Relaxed structures: I41md TaAs(101) on P31c Ge3N4(10-10)

5 cells of TaAs(101) on 2 of Ge3N4(10-10), with [15-1] along [1-213]; the film is strained by −2.4% and −4.5% in the plane and +2.8% along its normal. The learned potential PET-MAD placed the film on the substrate, for up to three pairs of terminations. DFT then relaxed up to 6 Å on each side of the interface, with the rest of the substrate held and the rest of the film rigid, and the same atoms of each slab alone.

The interface (40 As, 72 Ge, 96 N and 40 Ta atoms), relaxed in r2SCAN+rVV10:
248
Lattice="5.9356 8.2073 0 -5.9356 8.2073 0 0 0 48" pbc="T T F"
Ge -0.078 0.799 6.638
Ge -0.078 9.007 6.638
N -4.222 9.271 6.784
N 1.714 9.271 6.784
N 2.252 4.078 6.993
N 2.252 12.286 6.993
N 0.108 7.285 7.22
N 0.108 15.492 7.22
N -1.425 9.942 7.269
N 4.511 9.942 7.269
Ge -3.189 10.674 7.333
Ge 2.747 10.674 7.333
N -2.79 6.63 7.61
N 3.145 6.63 7.61
Ge -4.122 7.738 7.88
Ge 1.814 7.738 7.88
Ge -1.187 6.827 8.443
Ge 4.748 6.827 8.443
Ge -3.124 4.948 8.456
Ge 2.812 4.948 8.456
N -1.338 5.161 9.168
Ge -1.251 9.905 9.181
Ge 4.685 9.905 9.181
N -1.338 13.368 9.168
N -2.868 10.736 9.283
N 3.068 10.736 9.283
N 0.208 2.604 9.69
N -4.238 8.212 9.655
N -1.21 8.18 9.689
N 1.698 8.212 9.655
N 4.726 8.18 9.689
N 0.208 10.812 9.69
N 1.564 5.278 9.832
N 1.564 13.486 9.832
Ge -0.026 4.372 10.169
Ge -4.208 9.935 10.235
Ge 1.727 9.935 10.235
Ge -0.026 12.579 10.169
Ge -4.184 6.816 10.817
Ge 1.751 6.816 10.817
Ge -1.205 7.851 11.462
Ge 4.731 7.851 11.462
N -2.708 6.915 11.896
N 0.26 6.886 11.879
N 3.227 6.915 11.896
N 0.26 15.093 11.879
N -0.373 4.104 11.993
N -0.373 12.311 11.993
N -4.32 9.984 12.065
N 1.616 9.984 12.065
N -1.352 9.433 12.383
N 4.583 9.433 12.383
Ge -0.001 2.436 12.673
Ge -0.001 10.643 12.673
Ge -0.001 5.526 13.097
Ge -0.001 13.734 13.097
Ge -2.968 9.63 13.258
Ge 2.967 9.63 13.258
Ge -2.968 6.54 13.682
Ge 2.967 6.54 13.682
N 1.616 5.329 13.972
N 1.616 13.537 13.972
N -1.352 5.88 14.29
N -1.352 14.088 14.29
N -3.34 8.207 14.362
N 2.595 8.207 14.362
N 0.26 2.811 14.46
N -2.708 10.99 14.476
N 0.26 11.019 14.46
N 3.227 10.99 14.476
Ge 1.762 3.767 14.931
Ge 1.762 11.975 14.931
Ge -1.206 2.712 15.54
Ge -1.206 10.92 15.54
Ge -1.206 5.831 16.122
Ge -2.968 8.452 16.146
Ge 2.967 8.452 16.146
Ge -1.206 14.039 16.122
N -1.352 9.309 16.413
N 4.583 9.309 16.413
N -1.201 4.104 16.732
N 1.767 4.104 16.732
N -2.708 6.717 16.715
N 0.26 6.717 16.748
N 3.227 6.717 16.715
N -1.201 12.311 16.732
N 1.767 12.311 16.732
N 0.26 14.925 16.748
N -4.32 9.309 17.05
N 1.616 9.309 17.05
Ge -0.001 0.245 17.317
Ge -4.173 5.832 17.341
Ge 1.762 5.832 17.341
Ge -0.001 8.452 17.317
Ge 1.762 2.712 17.923
Ge 1.762 10.92 17.923
Ge -1.206 3.767 18.532
Ge -1.206 11.975 18.532
N 0.26 2.782 18.987
N -2.708 11.019 19.003
N 0.26 10.99 18.987
N 3.227 11.019 19.003
N -0.373 8.207 19.101
N 5.563 8.207 19.101
N 1.616 5.88 19.173
N 1.616 14.088 19.173
N -1.352 5.329 19.491
N -1.352 13.537 19.491
Ge -0.001 6.54 19.781
Ge -0.001 14.747 19.781
Ge -0.001 1.423 20.205
Ge -0.001 9.63 20.205
Ge -2.968 5.526 20.366
Ge 2.967 5.526 20.366
Ge -2.968 10.643 20.79
Ge 2.967 10.643 20.79
N -4.32 9.433 21.08
N 1.616 9.433 21.08
N -1.352 9.984 21.398
N 4.583 9.984 21.398
N 2.595 4.104 21.47
N 2.595 12.311 21.47
N -2.708 6.886 21.584
N 0.26 6.915 21.567
N 3.227 6.886 21.584
N 0.26 15.122 21.567
Ge -4.175 7.868 22.013
Ge 1.754 7.868 22.039
Ge -1.198 6.777 22.623
Ge 4.727 6.861 22.674
Ge -1.231 1.777 23.237
Ge -1.207 9.977 23.216
Ge -2.966 4.365 23.269
Ge 2.926 4.383 23.271
N -1.401 13.48 23.611
N -1.375 5.26 23.711
N -1.117 8.213 23.694
N -2.75 10.839 23.733
N 0.281 10.9 23.722
N -4.224 8.24 23.776
N 1.747 8.178 23.838
N 3.201 10.836 23.845
N 0.19 2.723 23.879
N 4.748 8.267 23.887
N 1.627 13.466 24.139
Ge -4.244 9.982 24.304
N 1.601 5.17 24.37
Ge 1.705 9.936 24.4
Ge 0.019 12.589 24.406
Ge -0.061 4.349 24.713
Ge -4.16 6.867 25.011
Ge 1.787 6.827 25.119
Ge -1.087 7.88 25.453
Ge 4.781 7.939 25.716
N -2.741 7.325 26.049
N -1.316 9.575 26.098
N -4.257 10.012 26.116
N 0.26 15.017 26.09
N 1.547 9.95 26.209
N -0.204 12.34 26.216
N 0.327 7.044 26.339
N 3.111 7.356 26.256
N -0.399 4.019 26.587
Ge -2.927 9.052 26.834
N 5.007 9.188 27.041
Ge -0.036 10.627 26.966
Ge 0.379 2.344 27.253
Ge 2.175 8.633 27.313
Ta 0.017 13.716 27.563
As -3.442 5.596 28.187
Ta -0.171 7.147 28.317
Ta -0.916 4.417 28.462
As -2.9 12.112 28.455
As 3.184 10.808 28.829
As 3.832 6.611 28.944
As -2.511 8.569 29.049
Ta 4.97 8.963 29.031
Ta -1.005 10.67 29.366
Ta 1.613 5.626 29.825
Ta 1.599 2.309 29.886
Ta 1.721 8.916 29.851
Ta -4.406 7.231 30.012
Ta 1.496 12.212 30.015
As -0.802 5.731 30.891
As -0.71 2.436 31.033
As 5.163 7.273 31.061
As -0.585 8.88 31.138
As -0.771 12.352 31.142
As 1.983 4.003 31.856
As 2.006 7.287 31.86
As -3.941 8.93 31.93
As 1.994 10.569 31.945
As -3.961 5.653 31.953
Ta -2.06 4.034 32.524
Ta 3.872 8.947 32.529
Ta -2.041 10.566 32.546
Ta 3.817 5.663 32.602
Ta -2.064 7.297 32.55
Ta 0.601 2.38 33.328
Ta 0.574 5.65 33.267
Ta 0.623 8.918 33.378
Ta 0.595 12.211 33.358
Ta 0.599 15.508 33.356
As -1.7 2.372 34.517
As -1.7 5.655 34.517
As 4.235 7.296 34.517
As -1.7 8.938 34.517
As -1.7 12.221 34.517
As 1.029 4.013 35.319
As 1.03 7.296 35.319
As -4.906 8.938 35.319
As 1.029 10.579 35.319
As 1.03 13.862 35.319
Ta 2.877 5.657 35.936
Ta -3.058 7.299 35.936
Ta 2.877 8.94 35.936
Ta -3.058 10.582 35.936
Ta 2.877 12.223 35.936
Ta -0.357 2.372 36.744
Ta -0.357 5.655 36.744
Ta -0.357 8.938 36.744
Ta -0.357 12.221 36.744
Ta -0.357 15.504 36.744
As -2.679 5.658 37.867
As 3.256 7.299 37.867
As -2.679 8.941 37.867
As 3.256 10.582 37.867
As -2.679 12.223 37.867
As 0.051 0.729 38.757
As 0.051 4.012 38.757
As 0.051 7.295 38.757
As 0.051 10.578 38.757
As 0.051 13.861 38.757
Ta 1.951 5.658 39.37
Ta -3.985 7.299 39.37
Ta 1.951 8.941 39.37
Ta -3.985 10.582 39.37
Ta 1.951 12.223 39.37
Ta -1.484 2.37 40.051
Ta -1.484 5.653 40.051
Ta 4.451 7.295 40.051
Ta -1.485 8.936 40.051
Ta -1.484 12.219 40.051
As 2.353 4.022 41.405
As -3.582 5.663 41.405
As 2.353 7.305 41.405
As -3.582 8.946 41.405
As 2.353 10.588 41.405

The strained slab of I41md TaAs(101) alone (40 As and 40 Ta atoms), relaxed in r2SCAN+rVV10:
80
Lattice="5.9356 8.2073 0 -5.9356 8.2073 0 0 0 25.92" pbc="T T F"
As -2.996 5.615 6.477
As 2.939 7.257 6.477
As -2.996 8.898 6.477
As 2.939 10.54 6.477
As -2.996 12.181 6.477
Ta -1.163 3.974 7.261
Ta -1.164 7.257 7.26
Ta 4.772 8.898 7.261
Ta -1.163 10.54 7.261
Ta -1.164 13.822 7.26
Ta 1.52 2.332 7.896
Ta 1.521 5.615 7.896
Ta -4.415 7.256 7.896
Ta 1.521 8.898 7.896
Ta 1.521 12.181 7.896
As -0.746 2.332 9.14
As -0.746 5.615 9.14
As 5.19 7.256 9.14
As -0.746 8.898 9.14
As -0.746 12.181 9.14
As 1.958 3.974 9.888
As -3.978 5.615 9.888
As 1.957 7.256 9.888
As -3.978 8.898 9.888
As 1.958 10.54 9.888
Ta -2.123 3.974 10.56
Ta 3.812 5.615 10.56
Ta -2.124 7.257 10.56
Ta 3.812 8.898 10.56
Ta -2.123 10.54 10.56
Ta 0.593 2.332 11.355
Ta 0.593 5.615 11.355
Ta 0.593 8.898 11.355
Ta 0.593 12.181 11.355
Ta 0.593 15.464 11.355
As -1.718 5.615 12.528
As 4.217 7.256 12.528
As -1.719 8.898 12.528
As 4.217 10.539 12.528
As -1.719 12.181 12.528
As 1.011 3.973 13.33
As 1.011 7.256 13.33
As -4.924 8.898 13.33
As 1.011 10.539 13.33
As 1.011 13.822 13.33
Ta 2.859 5.617 13.947
Ta -3.077 7.259 13.947
Ta 2.859 8.9 13.947
Ta -3.077 10.542 13.947
Ta 2.859 12.183 13.947
Ta -0.375 2.332 14.755
Ta -0.375 5.615 14.755
Ta -0.376 8.898 14.755
Ta -0.375 12.181 14.755
Ta -0.375 15.464 14.755
As -2.697 5.617 15.878
As 3.238 7.259 15.878
As -2.697 8.9 15.878
As 3.238 10.542 15.878
As -2.697 12.183 15.878
As 0.032 0.689 16.768
As 0.033 3.972 16.768
As 0.033 7.255 16.768
As 0.032 10.538 16.768
As 0.032 13.821 16.768
Ta 1.933 5.617 17.381
Ta -4.003 7.259 17.381
Ta 1.933 8.9 17.381
Ta -4.003 10.542 17.381
Ta 1.933 12.183 17.381
Ta -1.503 2.33 18.062
Ta -1.503 5.613 18.062
Ta 4.433 7.255 18.062
Ta -1.503 8.896 18.062
Ta -1.503 12.179 18.062
As 2.335 3.982 19.416
As -3.6 5.623 19.416
As 2.335 7.265 19.416
As -3.6 8.906 19.416
As 2.335 10.548 19.416

The interface (40 As, 72 Ge, 96 N and 40 Ta atoms), relaxed in r2SCAN+rVV10:
248
Lattice="5.9356 8.2073 0 -5.9356 8.2073 0 0 0 48" pbc="T T F"
Ge -0.078 0.799 6.867
Ge -0.078 9.007 6.867
N -4.222 9.271 7.013
N 1.714 9.271 7.013
N 2.252 4.078 7.222
N 2.252 12.286 7.222
N 0.108 7.285 7.449
N 0.108 15.492 7.449
N -1.425 9.942 7.497
N 4.511 9.942 7.497
Ge -3.189 10.674 7.562
Ge 2.747 10.674 7.562
N -2.79 6.63 7.839
N 3.145 6.63 7.839
Ge -4.122 7.738 8.109
Ge 1.814 7.738 8.109
Ge -3.124 4.948 8.685
Ge 2.812 4.948 8.685
Ge -1.187 6.827 8.671
Ge 4.748 6.827 8.671
N -1.338 5.161 9.397
Ge -1.251 9.905 9.41
Ge 4.685 9.905 9.41
N -1.338 13.368 9.397
N -2.868 10.736 9.511
N 3.068 10.736 9.511
N 0.208 2.604 9.919
N -4.238 8.212 9.883
N -1.21 8.18 9.918
N 1.698 8.212 9.883
N 4.726 8.18 9.918
N 0.208 10.812 9.919
N 1.564 5.278 10.061
N 1.564 13.486 10.061
Ge -0.026 4.372 10.398
Ge -0.026 12.579 10.398
Ge -4.208 9.935 10.464
Ge 1.727 9.935 10.464
Ge -4.184 6.816 11.046
Ge 1.751 6.816 11.046
Ge -1.205 7.851 11.69
Ge 4.731 7.851 11.69
N -2.708 6.915 12.124
N 0.26 6.886 12.107
N 3.227 6.915 12.124
N 0.26 15.093 12.107
N -0.373 4.104 12.222
N -0.373 12.311 12.222
N -4.32 9.984 12.294
N 1.616 9.984 12.294
N -1.352 9.433 12.612
N 4.583 9.433 12.612
Ge -0.001 2.436 12.901
Ge -0.001 10.643 12.901
Ge -0.001 5.526 13.326
Ge -0.001 13.734 13.326
Ge -2.968 9.63 13.487
Ge 2.967 9.63 13.487
Ge -2.968 6.54 13.911
Ge 2.967 6.54 13.911
N 1.616 5.329 14.201
N 1.616 13.537 14.201
N -1.352 5.88 14.519
N -1.352 14.088 14.519
N -3.34 8.207 14.591
N 2.595 8.207 14.591
N 0.26 2.811 14.688
N -2.708 10.99 14.705
N 0.26 11.019 14.688
N 3.227 10.99 14.705
Ge 1.762 3.767 15.159
Ge 1.762 11.975 15.159
Ge -1.206 2.712 15.768
Ge -1.206 10.92 15.768
Ge -1.206 5.831 16.351
Ge -2.968 8.452 16.375
Ge 2.967 8.452 16.375
Ge -1.206 14.039 16.351
N -1.352 9.309 16.642
N 4.583 9.309 16.642
N -2.708 6.717 16.943
N 3.227 6.717 16.943
N -1.201 4.104 16.96
N 1.767 4.104 16.96
N 0.26 6.717 16.977
N -1.201 12.311 16.96
N 1.767 12.311 16.96
N 0.26 14.925 16.977
N -4.32 9.309 17.278
N 1.616 9.309 17.278
Ge -0.001 0.245 17.545
Ge -0.001 8.452 17.545
Ge -4.173 5.832 17.569
Ge 1.762 5.832 17.569
Ge 1.762 2.712 18.152
Ge 1.762 10.92 18.152
Ge -1.206 3.767 18.761
Ge -1.206 11.975 18.761
N 0.26 2.782 19.215
N -2.708 11.019 19.232
N 0.26 10.99 19.215
N 3.227 11.019 19.232
N -0.373 8.207 19.329
N 5.563 8.207 19.329
N 1.616 5.88 19.401
N 1.616 14.088 19.401
N -1.352 5.329 19.719
N -1.352 13.537 19.719
Ge -0.001 6.54 20.009
Ge -0.001 14.747 20.009
Ge -0.001 1.423 20.434
Ge -0.001 9.63 20.434
Ge -2.968 5.526 20.594
Ge 2.967 5.526 20.594
Ge -2.968 10.643 21.019
Ge 2.967 10.643 21.019
N -4.32 9.433 21.309
N 1.616 9.433 21.309
N -1.352 9.984 21.627
N 4.583 9.984 21.627
N 2.595 4.104 21.699
N 2.595 12.311 21.699
N -2.708 6.886 21.813
N 0.26 6.915 21.796
N 3.227 6.886 21.813
N 0.26 15.122 21.796
Ge 1.766 7.862 22.238
Ge -4.181 7.856 22.281
Ge -1.208 6.825 22.869
Ge 4.726 6.835 22.857
Ge -1.216 9.96 23.426
Ge -1.202 1.769 23.533
Ge -2.97 4.396 23.505
Ge 2.951 4.376 23.494
N -1.372 13.455 23.728
N -1.386 5.283 23.901
N 0.257 10.893 23.913
N -1.222 8.243 23.995
N 1.79 8.229 24.003
N -2.742 10.822 23.973
N 3.207 10.859 24.024
N -4.223 8.164 24.082
N 4.752 8.187 24.078
N 1.713 5.227 24.519
Ge 1.709 9.968 24.503
N 1.596 13.419 24.473
N 0.135 2.642 24.559
Ge -4.151 9.913 24.615
Ge -0.056 12.58 24.662
Ge -0.021 4.878 25.151
Ge 1.789 6.905 25.289
Ge -4.232 6.797 25.392
Ge -1.188 7.741 25.747
Ge 4.692 7.784 25.887
N 0.149 6.599 26.015
N 1.455 9.97 26.32
N -0.703 12.31 26.305
N -2.806 7.155 26.453
N -4.258 9.868 26.451
Ge -0.045 2.311 26.592
N 3.011 7.351 26.579
N 4.429 9.477 26.567
N 0.245 15.169 26.603
N -1.374 9.296 26.726
Ge -0.198 10.692 26.783
N -0.238 4.089 26.904
Ge -3.061 8.813 27.309
Ge 2.756 9.132 27.257
As 0.03 4.755 28.648
As 0.104 14.684 28.556
As 0.19 8.08 28.899
As 0.135 1.517 29.026
As 0.227 11.31 29.017
As -3.05 4.761 29.491
As 2.816 6.412 29.639
As -3.121 8.124 29.641
As -3.078 11.326 29.573
As 2.825 9.623 29.669
Ta -1.199 6.428 30.236
Ta -1.198 13.005 30.242
Ta 4.724 7.976 30.321
Ta -1.278 3.137 30.387
Ta -1.238 9.719 30.417
Ta -4.504 6.389 30.896
Ta 1.426 4.75 30.956
Ta 1.435 7.992 31.133
Ta 1.517 11.363 31.106
Ta -4.469 9.737 31.157
As -0.831 1.467 32.293
As -0.819 4.804 32.27
As -0.837 8.024 32.296
As -0.802 11.375 32.28
As -0.795 14.592 32.271
As -4.053 8.033 33.04
As 1.89 3.16 33.069
As 1.891 6.38 33.067
As 1.897 9.687 33.077
As 1.895 13.004 33.052
Ta -2.188 3.137 33.703
Ta -2.2 6.412 33.73
Ta 3.743 8.032 33.716
Ta -2.195 9.7 33.699
Ta -2.189 12.978 33.73
Ta 0.516 1.489 34.52
Ta 0.516 4.772 34.52
Ta 0.516 8.055 34.52
Ta 0.516 11.338 34.52
Ta 0.516 14.62 34.52
As -1.785 4.764 35.679
As 4.151 6.405 35.679
As -1.785 8.047 35.679
As 4.151 9.688 35.679
As -1.785 11.33 35.679
As 0.866 3.125 36.496
As 0.866 6.408 36.496
As -5.07 8.05 36.496
As 0.866 9.691 36.496
As 0.866 12.974 36.496
Ta 2.747 4.767 37.036
Ta -3.189 6.409 37.036
Ta 2.747 8.05 37.036
Ta -3.189 9.692 37.036
Ta 2.747 11.333 37.036
Ta -0.488 1.484 37.969
Ta -0.488 4.767 37.969
Ta -0.488 8.05 37.969
Ta -0.488 11.333 37.969
Ta -0.488 14.616 37.969
As -2.871 4.769 38.927
As 3.065 6.41 38.927
As -2.871 8.052 38.927
As 3.065 9.693 38.927
As -2.871 11.335 38.927
As -0.107 3.126 40.059
As -0.107 6.409 40.059
As -0.107 9.691 40.059
As -0.107 12.974 40.059
As -0.107 16.257 40.059
Ta 1.905 4.769 40.492
Ta -4.031 6.41 40.492
Ta 1.905 8.052 40.492
Ta -4.031 9.694 40.492
Ta 1.905 11.335 40.492
Ta -1.849 4.769 41.148
Ta 4.087 6.41 41.148
Ta -1.849 8.052 41.148
Ta 4.087 9.693 41.148
Ta -1.849 11.335 41.148

The strained slab of I41md TaAs(101) alone (40 As and 40 Ta atoms), relaxed in r2SCAN+rVV10:
80
Lattice="5.9356 8.2073 0 -5.9356 8.2073 0 0 0 25.6" pbc="T T F"
As 0.308 1.504 6.622
As 0.308 4.786 6.622
As 0.308 8.069 6.622
As 0.308 11.353 6.622
As 0.308 14.636 6.622
As -3.042 4.785 7.413
As 2.894 6.427 7.413
As -3.042 8.068 7.413
As 2.894 9.71 7.413
As -3.042 11.351 7.413
Ta -1.169 3.143 8.13
Ta -1.169 6.426 8.13
Ta 4.767 8.068 8.13
Ta -1.169 9.709 8.13
Ta -1.169 12.992 8.13
Ta 1.503 4.786 8.896
Ta -4.433 6.427 8.895
Ta 1.503 8.069 8.895
Ta -4.433 9.71 8.896
Ta 1.503 11.351 8.895
As -0.777 1.502 10.091
As -0.777 4.785 10.091
As -0.777 8.068 10.09
As -0.777 11.351 10.09
As -0.777 14.634 10.09
As 1.945 3.144 10.888
As 1.945 6.427 10.888
As -3.991 8.069 10.888
As 1.945 9.71 10.888
As 1.945 12.993 10.888
Ta -2.142 3.143 11.539
Ta -2.142 6.426 11.539
Ta 3.794 8.067 11.539
Ta -2.142 9.709 11.539
Ta -2.142 12.992 11.539
Ta 0.565 1.505 12.34
Ta 0.565 4.788 12.34
Ta 0.564 8.071 12.34
Ta 0.565 11.354 12.34
Ta 0.565 14.637 12.34
As -1.737 4.78 13.499
As 4.199 6.422 13.499
As -1.737 8.063 13.499
As 4.199 9.705 13.499
As -1.737 11.346 13.499
As 0.914 3.141 14.315
As 0.914 6.424 14.315
As -5.022 8.066 14.315
As 0.914 9.707 14.315
As 0.914 12.99 14.315
Ta 2.795 4.784 14.856
Ta -3.141 6.425 14.856
Ta 2.795 8.067 14.856
Ta -3.141 9.708 14.856
Ta 2.795 11.35 14.856
Ta -0.44 1.5 15.788
Ta -0.44 4.783 15.788
Ta -0.44 8.066 15.788
Ta -0.44 11.349 15.788
Ta -0.44 14.632 15.788
As -2.823 4.785 16.746
As 3.113 6.426 16.746
As -2.823 8.068 16.746
As 3.113 9.709 16.746
As -2.823 11.351 16.746
As -0.059 3.142 17.879
As -0.059 6.425 17.879
As -0.059 9.708 17.879
As -0.059 12.991 17.879
As -0.059 16.273 17.879
Ta 1.953 4.785 18.311
Ta -3.983 6.427 18.311
Ta 1.953 8.068 18.311
Ta -3.983 9.71 18.311
Ta 1.953 11.351 18.311
Ta -1.801 4.785 18.967
Ta 4.135 6.426 18.967
Ta -1.801 8.068 18.967
Ta 4.135 9.709 18.967
Ta -1.801 11.351 18.967
